Relaxed structures from a DFT study of the aqueous cleavage of the Hf-O bond of Hf(OH)3-OZr(OH)3 (a cluster model of doped or mixed HfO2) by H3PO4; 3 further explicit waters

They can include metastable forms and fragments. Learned potentials proposed many of the starting structures.

The reactants' complex (15 H, 1 Hf, 14 O, 1 P and 1 Zr atoms, singlet), relaxed in B3LYP-D4 in a continuum of water:
32
pbc="F F F"
O 1.019 0.306 2.297
Zr 1.833 0.848 0.458
O 3.658 1.375 1.038
O 0.415 2.287 0.196
O 1.402 -0.91 -0.355
Hf -0.139 -2.103 -0.569
O -0.524 -1.764 1.632
O 0.369 -4.001 -0.296
O -0.255 -1.917 -2.576
O -2.74 -0.326 1.69
P -2.551 1.167 1.961
O -1.32 1.364 2.958
O -2.112 1.87 0.599
O -3.739 1.868 2.532
O 0.866 0.376 -3.526
O -2.243 -1.433 -0.544
O 2.498 1.319 -1.68
H 1.556 0.287 3.103
H 4.496 0.904 0.923
H 0.534 3.013 -0.434
H -1.396 -1.316 1.826
H 0.71 -4.644 -0.934
H -0.966 -2.229 -3.155
H 1.878 1 -2.407
H -0.443 0.951 2.685
H -1.116 2.009 0.452
H 0.436 -0.456 -3.191
H 0.133 0.988 -3.695
H -2.56 -0.913 0.28
H -2.625 -1.031 -1.34
H 2.783 2.216 -1.914
H 0.144 -1.109 1.989

The products' complex (15 H, 1 Hf, 14 O, 1 P and 1 Zr atoms, singlet), relaxed in B3LYP-D4 in a continuum of water:
32
pbc="F F F"
O 0.042 1.67 -1.526
Zr -0.357 -0.206 -2.247
O 1.855 -0.171 -2.554
O -0.923 -0.207 -4.138
O -0.083 -1.968 -1.441
Hf 1.82 -0.669 1.339
O 1 1.349 0.893
O 1.622 -2.578 0.694
O 3.017 -0.146 -0.264
O -0.085 -0.864 2.154
P -1.53 -0.278 2.12
O -2.167 -0.612 3.565
O -1.436 1.231 1.947
O -2.412 -1.008 1.138
O -2.473 2.416 -0.241
O 3.06 -0.612 2.87
O -2.307 -0.045 -1.254
H -0.723 2.22 -1.275
H 2.368 -0.163 -1.661
H -1.093 -0.993 -4.678
H 0.764 1.514 -0.077
H 2.363 -3.016 0.247
H 3.872 -0.597 -0.339
H -2.556 0.895 -1.035
H -1.715 -0.171 4.303
H 0.457 -2.293 -0.685
H -3.276 2.926 -0.057
H -2.168 2.046 0.631
H 3.114 -1.214 3.626
H 2.19 0.583 -3.067
H -2.358 -0.507 -0.346
H 0.119 1.471 1.356

An intermediate (15 H, 1 Hf, 14 O, 1 P and 1 Zr atoms, singlet), relaxed in B3LYP-D4 in a continuum of water:
32
pbc="F F F"
O 1.923 0.689 -0.722
Zr 0.457 0.014 -2.382
O 1.444 -1.953 -1.735
O -0.201 -0.425 -4.196
O -0.971 -0.67 -1.239
Hf -1.176 -1.012 0.725
O -1.173 -1.353 2.988
O -2.872 -2.083 0.685
O 0.38 -2.363 0.611
O -2.082 0.959 1.061
P -0.793 1.774 1.366
O -0.811 2.537 2.656
O -0.511 2.812 0.205
O 0.266 0.622 1.3
O 2.52 0.256 -3.462
O -0.813 0.687 4.631
O -0.033 2.009 -2.233
H 1.395 0.704 0.134
H 1.134 -2.201 -0.799
H 0.145 -0.316 -5.093
H -1.049 -0.6 3.645
H -3.527 -2.235 1.379
H -0.831 1.442 3.984
H 2.412 -2.011 -1.742
H -1.869 -1.927 3.345
H 2.287 1.582 -0.829
H 3.353 0.202 -2.966
H 2.673 -0.202 -4.304
H -1.578 0.826 5.21
H 0.92 -2.628 1.369
H -0.663 2.407 -2.854
H -0.357 2.457 -0.738

An intermediate (15 H, 1 Hf, 14 O, 1 P and 1 Zr atoms, singlet), relaxed in B3LYP-D4 in a continuum of water:
32
pbc="F F F"
O 1.173 0.502 2.622
Zr 2.061 0.938 0.834
O 3.965 1.231 1.305
O 0.567 2.577 0.823
O 1.738 -0.802 0.082
Hf 0.044 -1.845 -0.311
O -0.38 -1.498 1.945
O 0.611 -3.716 0.155
O 0.214 -2.097 -2.298
O -1.08 -0.036 -0.554
P -2.291 0.672 0.126
O -1.837 1.796 1.029
O -3.08 1.421 -1.074
O -3.199 -0.367 0.75
O 0.125 1.494 -2.507
O -2.106 -2.579 -0.098
O 2.339 1.912 -1.191
H 0.85 1.159 3.255
H 4.672 0.569 1.281
H 0.609 3.238 0.114
H -1.309 -1.349 2.185
H 0.368 -4.3 0.884
H 0.112 -1.389 -2.948
H 3.127 1.641 -1.689
H -0.422 2.282 0.908
H -3.485 0.809 -1.71
H 0.202 0.961 -3.313
H -0.339 0.915 -1.854
H -2.675 -1.829 0.271
H -2.257 -3.361 0.456
H 1.54 1.773 -1.796
H 0.143 -0.722 2.319

An intermediate (15 H, 1 Hf, 14 O, 1 P and 1 Zr atoms, singlet), relaxed in B3LYP-D4 in a continuum of water:
32
pbc="F F F"
O 0.313 2.232 -1.813
Zr -0.012 0.325 -2.304
O 1.951 -0.006 -2.795
O -0.878 -0.006 -4.045
O 0.261 -0.858 -0.618
Hf 1.444 -0.417 1.176
O 0.943 1.79 0.786
O 2.74 0.205 2.563
O 1.793 -2.364 1.47
O -0.344 -0.324 2.209
P -1.697 0.451 2.122
O -2.449 0.156 3.518
O -1.426 1.93 1.977
O -2.609 -0.162 1.075
O -1.745 -2.529 0.067
O 2.978 -0.07 -0.399
O -2.101 0.33 -1.444
H -0.212 3.005 -2.068
H 2.262 -0.717 -3.374
H -1.585 -0.613 -4.306
H 0.794 2.081 -0.15
H 3.1 1.065 2.815
H 1.309 -3.105 1.082
H -2.861 0.741 -1.881
H -2.001 0.542 4.29
H -0.437 -1.538 -0.406
H -2.162 -1.766 0.542
H -1.482 -3.149 0.764
H 3.651 0.615 -0.26
H 2.7 -0.044 -1.375
H -2.323 0.194 -0.469
H 0.084 2.006 1.254

An intermediate (15 H, 1 Hf, 14 O, 1 P and 1 Zr atoms, singlet), relaxed in B3LYP-D4 in a continuum of water:
32
pbc="F F F"
O 2.04 1.096 -0.026
Zr 1.526 -0.505 -1.629
O 1.062 1.203 -2.706
O 1.009 -1.915 -2.941
O -0.453 -0.445 -0.777
Hf -1.729 1.001 0.2
O -3.407 0.249 -0.549
O -0.849 2.234 -1.375
O -2.515 2.659 1.002
O -1.718 -0.395 1.884
P -0.331 -0.024 2.494
O 0.689 -1.117 2.498
O -0.534 0.404 4.02
O 0.018 1.226 1.643
O 1.763 -1.871 0.193
O -1.606 -2.728 0.307
O 3.492 -0.693 -1.865
H 2.877 0.952 0.44
H 0.82 1.108 -3.64
H 0.116 -2.21 -3.171
H -0.788 -1.343 -0.54
H -0.807 3.199 -1.303
H -1.735 -2.086 1.038
H -0.074 1.897 -1.965
H -4.322 0.291 -0.24
H 1.336 1.192 0.677
H 1.352 -1.592 1.067
H 2.669 -2.157 0.389
H -0.937 -3.347 0.637
H -2.094 3.394 1.466
H 4.324 -0.78 -1.384
H -1.195 1.105 4.155

An intermediate (15 H, 1 Hf, 14 O, 1 P and 1 Zr atoms, singlet), relaxed in B3LYP-D4 in a continuum of water:
32
pbc="F F F"
O 2.186 1.2 -0.181
Zr 2.066 -0.917 -0.99
O 0.834 0.283 -2.446
O 1.533 -2.59 -1.921
O -0.247 -0.962 -0.1
Hf -1.582 0.891 0.686
O -3.108 -0.376 0.225
O -0.967 1.564 -1.152
O -2.605 2.414 1.298
O -1.121 -0.072 2.607
P 0.254 0.59 2.892
O 1.406 -0.323 3.135
O 0.129 1.513 4.197
O 0.363 1.513 1.637
O 2.467 -1.498 0.856
O -2.046 -1.881 -1.729
O 3.877 -0.666 -1.793
H 1.527 1.386 0.556
H 0.418 -0.22 -3.164
H 0.962 -2.836 -2.66
H -0.828 -1.408 -0.806
H -1.154 2.47 -1.434
H -0.194 -1.614 0.621
H 0.097 0.837 -2.001
H -4.032 -0.152 0.404
H 2.118 1.936 -0.809
H -2.221 -2.832 -1.651
H 2.108 -1.124 1.694
H -2.676 -1.439 -1.102
H -3.121 3.157 1.621
H 4.159 -0.998 -2.657
H -0.603 2.153 4.166
